Relaxed structures from a DFT study of perovskite BaTiO3 with 2 interstitial H and 1 Ba vacancy in 8 formula units; lowest arrangement found, stress-free

They can include metastable forms, forms that only their symmetry keeps from distorting, and reference structures, such as a clean host or a free molecule. Many lattices were held, and may come from another functional. Learned potentials proposed many of the starting structures, and made any amorphous part.

A crystal, started in the perovskite structure (7 Ba, 2 H, 24 O and 8 Ti atoms), loosely relaxed in PBEsol with the lattice free:
41
Lattice="7.9198 0.0148 0.001 0.0147 8.0533 0.0015 0.0009 0.0015 7.9822" pbc="T T T"
O 2.014 6.092 0.003
Ba 3.966 7.999 0.007
Ti 1.872 1.959 1.833
Ti 1.904 5.887 1.834
O 5.957 0.114 1.92
O 4.042 2.047 1.929
O 1.995 0.084 2.015
O 0.034 2.019 2.045
O 2.037 4.056 1.992
O 5.931 4.068 2.034
Ti 5.929 5.888 2.005
O 0.038 6.079 1.999
O 3.999 6.058 1.969
Ti 5.894 1.949 2.058
Ba 0.018 4.008 3.938
O 5.955 6.09 3.918
Ba 3.96 7.986 3.904
Ba 7.919 7.997 3.916
O 5.936 2.02 3.971
Ba 3.951 4.035 3.958
O 1.985 6 4.042
O 2.056 2.068 4.078
Ti 1.874 1.906 5.908
Ti 5.874 1.923 5.874
O 0.039 1.954 5.924
O 5.963 4.07 5.903
Ti 2.052 6.134 5.892
O 7.912 6.118 5.947
O 5.911 0.102 5.996
O 4.02 2.066 6.033
O 3.912 6.009 5.959
O 2.019 8.046 5.961
O 1.845 4.039 6.136
Ti 6.073 5.88 6.065
H 1.177 4.082 6.853
O 5.914 6.068 7.928
O 1.997 1.962 7.978
O 6.133 2.198 7.959
H 6.87 2.844 7.958
Ba 3.977 4.013 7.961
Ba 7.904 7.983 7.971

A crystal, started in the perovskite structure (Ba7Ti8H2O24), loosely relaxed in PBEsol with the lattice free:
{"group": "Cmm2", "cell": {"a": 11.287, "b": 11.289, "c": 7.986}, "sites": [["Ba", "2a", 0, 0, 0.4971], ["Ba", "2a", 0, 0, 0.9992], ["Ba", "2b", 0, 0.5, 0.9952], ["Ba", "4c", 0.25, 0.25, 0.4966], ["Ba", "4c", 0.25, 0.25, 0.9976], ["H", "4d", 0.1396, 0.5, 0.4996], ["O", "4d", 0.2265, 0.5, 0.4999], ["O", "4d", 0.2492, 0.5, 0.9987], ["O", "4e", 0, 0.2428, 0.0067], ["O", "4e", 0, 0.2455, 0.5019], ["O", "8f", 0.1238, 0.371, 0.7558], ["O", "8f", 0.1242, 0.3719, 0.2429], ["O", "8f", 0.1305, 0.1197, 0.7439], ["O", "8f", 0.1311, 0.1195, 0.2562], ["Ti", "4d", 0.2419, 0, 0.7593], ["Ti", "4d", 0.2433, 0, 0.2384], ["Ti", "4e", 0, 0.2659, 0.2446], ["Ti", "4e", 0, 0.266, 0.7342]]}

A crystal, started in the perovskite structure (7 Ba, 2 H, 24 O and 8 Ti atoms), loosely relaxed in PBEsol with the lattice free:
41
Lattice="7.9054 0.0148 -0.0029 0.0146 8.0369 -0.0106 -0.0027 -0.0106 8.0204" pbc="T T T"
O 2.178 2.157 0.003
O 5.767 2.163 0.002
H 2.771 2.937 0.012
H 5.2 2.964 0.009
Ba 7.896 3.989 0.021
Ba 3.939 7.941 0.011
Ba 7.89 7.948 0.005
O 0.045 2.011 1.926
O 1.973 0.082 1.957
O 5.944 0.091 1.959
O 1.973 4.017 2.036
O 5.951 4.023 2.031
Ti 1.963 5.837 2.029
Ti 5.842 5.846 2.022
O 0.034 6.007 1.969
O 3.974 6.066 1.989
Ti 1.894 1.901 2.11
Ti 5.813 1.912 2.119
O 3.982 1.987 2.145
O 1.995 6.024 3.935
O 5.925 6.028 3.934
O 1.912 1.984 4.02
O 6.02 1.998 4.018
Ba 3.92 4.003 4.034
Ba 7.878 4.036 4.031
Ba 3.924 7.897 4.007
Ba 7.878 7.88 4.007
Ti 1.893 1.89 5.93
Ti 5.812 1.899 5.917
O 3.982 1.982 5.889
O 1.968 4.024 5.98
O 5.951 4.031 5.981
O 0.027 6.008 5.99
O 3.97 6.062 5.973
O 1.973 0.068 6.061
O 5.94 0.077 6.055
O 0.044 2.003 6.113
Ti 1.974 5.839 6.138
Ti 5.853 5.848 6.132
O 1.946 6.025 7.983
O 5.972 6.032 7.982

A crystal, started in the perovskite structure (7 Ba, 2 H, 24 O and 8 Ti atoms), relaxed in PBEsol with the lattice free:
41
Lattice="7.8834 0.0111 -0.0015 0.011 8.0546 0.0133 -0.0016 0.0133 8.0181" pbc="T T T"
O 5.87 6.044 0.019
O 1.991 6.08 0.029
Ti 1.865 1.942 1.827
Ti 1.93 5.88 1.846
O 5.915 0.089 1.942
O 4.005 2.032 1.938
Ti 5.939 5.872 1.865
O 1.97 0.07 2.022
O 2.013 4.045 2.004
O 3.945 6.049 2.016
O 7.886 6.082 2.043
Ti 5.864 1.926 2.067
O 0.016 2.007 2.055
O 5.89 4.06 2.05
Ba 0.015 3.993 3.931
Ba 3.936 7.97 3.926
Ba 7.875 7.984 3.937
O 5.895 2.004 3.987
Ba 3.933 4.031 3.954
O 2.034 2.053 4.097
O 1.962 5.99 4.084
O 5.909 6.074 4.071
Ti 1.874 1.897 5.92
Ti 5.849 1.919 5.894
O 5.932 4.049 5.943
Ti 2.015 6.12 5.925
O 5.869 0.1 6.039
O 0.024 1.948 5.951
Ti 6.017 5.867 5.956
O 3.883 5.991 6.027
O 7.873 6.111 6.01
O 2.001 8.04 6
O 3.979 2.066 6.058
O 1.814 4.029 6.166
H 1.101 4.059 6.838
O 1.972 1.952 8.018
O 6.085 2.183 8.001
H 6.826 2.825 7.997
Ba 3.941 4 7.98
Ba 3.938 7.998 8.024
Ba 7.857 7.981 7.999

A crystal, started in the perovskite structure (7 Ba, 2 H, 24 O and 8 Ti atoms), relaxed in r2SCAN+rVV10 with the lattice free:
41
Lattice="7.9071 0.0104 -0.0004 0.0103 8.0848 0.0136 -0.0004 0.0136 8.0476" pbc="T T T"
O 1.993 6.095 0.032
O 5.892 6.064 0.023
Ti 1.864 1.951 1.828
Ti 1.93 5.896 1.844
O 4.022 2.042 1.95
Ti 5.958 5.884 1.867
O 1.976 0.078 2.02
O 5.934 0.1 1.953
O 2.015 4.063 2.01
O 5.913 4.076 2.05
O 3.959 6.066 2.019
O 7.91 6.101 2.049
Ti 5.881 1.935 2.077
O 0.019 2.016 2.057
Ba 3.948 8.002 3.943
O 5.916 2.016 4.002
Ba 0.016 4.011 3.95
Ba 3.94 4.046 3.976
Ba 7.899 8.015 3.955
O 2.033 2.055 4.121
O 1.968 6.016 4.11
O 5.928 6.086 4.095
Ti 1.874 1.902 5.943
Ti 5.867 1.926 5.914
Ti 2.022 6.146 5.949
O 0.028 1.956 5.974
O 5.952 4.066 5.974
Ti 6.043 5.883 5.981
O 7.895 6.127 6.034
O 2.004 8.069 6.028
O 5.892 0.108 6.056
O 3.998 2.068 6.075
O 3.89 6.016 6.054
O 1.822 4.043 6.187
H 1.122 4.069 6.858
O 1.978 1.966 8.048
O 6.102 2.188 8.03
H 6.825 2.835 8.025
Ba 3.953 4.015 8.009
Ba 7.881 8.016 8.032
Ba 3.956 8.035 8.055

A crystal, started in the perovskite structure (7 Ba, 2 H, 24 O and 8 Ti atoms), relaxed in LDA with the lattice free:
41
Lattice="7.8191 0.0089 -0.0025 0.0087 7.9532 0.0077 -0.0026 0.0078 7.9286" pbc="T T T"
O 1.976 6 0.01
Ti 1.858 1.931 1.821
Ti 1.917 5.824 1.833
O 5.866 0.066 1.918
O 3.961 1.994 1.916
Ti 5.891 5.81 1.857
O 1.952 0.043 1.995
Ti 5.821 1.908 2.038
O 0.009 1.973 2.026
O 1.995 3.98 1.981
O 5.839 3.991 2.021
O 3.909 5.965 1.982
O 7.819 5.998 2.01
O 5.848 1.973 3.941
Ba 0.012 3.946 3.89
Ba 3.898 3.975 3.912
Ba 3.904 7.872 3.882
Ba 7.811 7.884 3.892
O 2.007 2.018 4.031
O 1.945 5.91 4.019
O 5.86 5.988 4
Ti 5.818 1.9 5.83
O 0.013 1.925 5.887
Ti 1.876 1.875 5.86
O 5.874 3.983 5.877
Ti 5.957 5.804 5.899
O 3.859 5.911 5.947
Ti 1.992 6.034 5.864
O 7.81 6.022 5.931
O 1.978 7.935 5.927
O 5.821 0.075 5.967
O 3.932 2.028 5.981
O 1.798 3.972 6.093
H 1.089 4 6.775
O 1.955 1.925 7.92
O 6.03 2.147 7.909
H 6.761 2.804 7.909
Ba 3.906 3.948 7.893
O 5.819 5.975 7.931
Ba 3.908 7.9 7.927
Ba 7.795 7.881 7.907
